Relaxed crystal structures

Zr3Au2Al (Fd-3m), relaxed in r2SCAN:
{"group": "Fd-3m", "origin": 2, "cell": {"a": 12.362}, "sites": [["Zr", "48f", 0.4272, 0.125, 0.125], ["Au", "32e", 0.2126, 0.2126, 0.2126], ["Al", "16c", 0, 0, 0]]}

Zr2Ir (Fd-3m), relaxed in r2SCAN:
{"group": "Fd-3m", "origin": 2, "cell": {"a": 12.499}, "sites": [["Zr", "48f", 0.4378, 0.125, 0.125], ["Ir", "32e", 0.2239, 0.2239, 0.2239], ["Zr", "16c", 0, 0, 0]]}

Zr3Pt2Al (Fd-3m), relaxed in r2SCAN:
{"group": "Fd-3m", "origin": 2, "cell": {"a": 12.176}, "sites": [["Zr", "48f", 0.4285, 0.125, 0.125], ["Pt", "32e", 0.2138, 0.2138, 0.2138], ["Al", "16c", 0, 0, 0]]}

Zr3Pt2Be (Fd-3m), relaxed in r2SCAN:
{"group": "Fd-3m", "origin": 2, "cell": {"a": 11.935}, "sites": [["Zr", "48f", 0.4262, 0.125, 0.125], ["Pt", "32e", 0.2111, 0.2111, 0.2111], ["Be", "16c", 0, 0, 0]]}

Zr3Ir2Al (Fd-3m), relaxed in r2SCAN:
{"group": "Fd-3m", "origin": 2, "cell": {"a": 12.064}, "sites": [["Zr", "48f", 0.4297, 0.125, 0.125], ["Ir", "32e", 0.2119, 0.2119, 0.2119], ["Al", "16c", 0, 0, 0]]}

Zr3Ir2Si (Fd-3m), relaxed in r2SCAN:
{"group": "Fd-3m", "origin": 2, "cell": {"a": 11.97}, "sites": [["Zr", "48f", 0.4279, 0.125, 0.125], ["Ir", "32e", 0.2117, 0.2117, 0.2117], ["Si", "16c", 0, 0, 0]]}

Zr2Rh (Fd-3m), relaxed in r2SCAN:
{"group": "Fd-3m", "origin": 2, "cell": {"a": 12.455}, "sites": [["Zr", "48f", 0.439, 0.125, 0.125], ["Rh", "32e", 0.2228, 0.2228, 0.2228], ["Zr", "16c", 0, 0, 0]]}

Zr3Pt2Ga (Fd-3m), relaxed in r2SCAN:
{"group": "Fd-3m", "origin": 2, "cell": {"a": 12.184}, "sites": [["Zr", "48f", 0.427, 0.125, 0.125], ["Pt", "32e", 0.2154, 0.2154, 0.2154], ["Ga", "16c", 0, 0, 0]]}

Zr3TiPt2 (Fd-3m), relaxed in r2SCAN:
{"group": "Fd-3m", "origin": 2, "cell": {"a": 12.274}, "sites": [["Zr", "48f", 0.4331, 0.125, 0.125], ["Pt", "32e", 0.2142, 0.2142, 0.2142], ["Ti", "16c", 0, 0, 0]]}
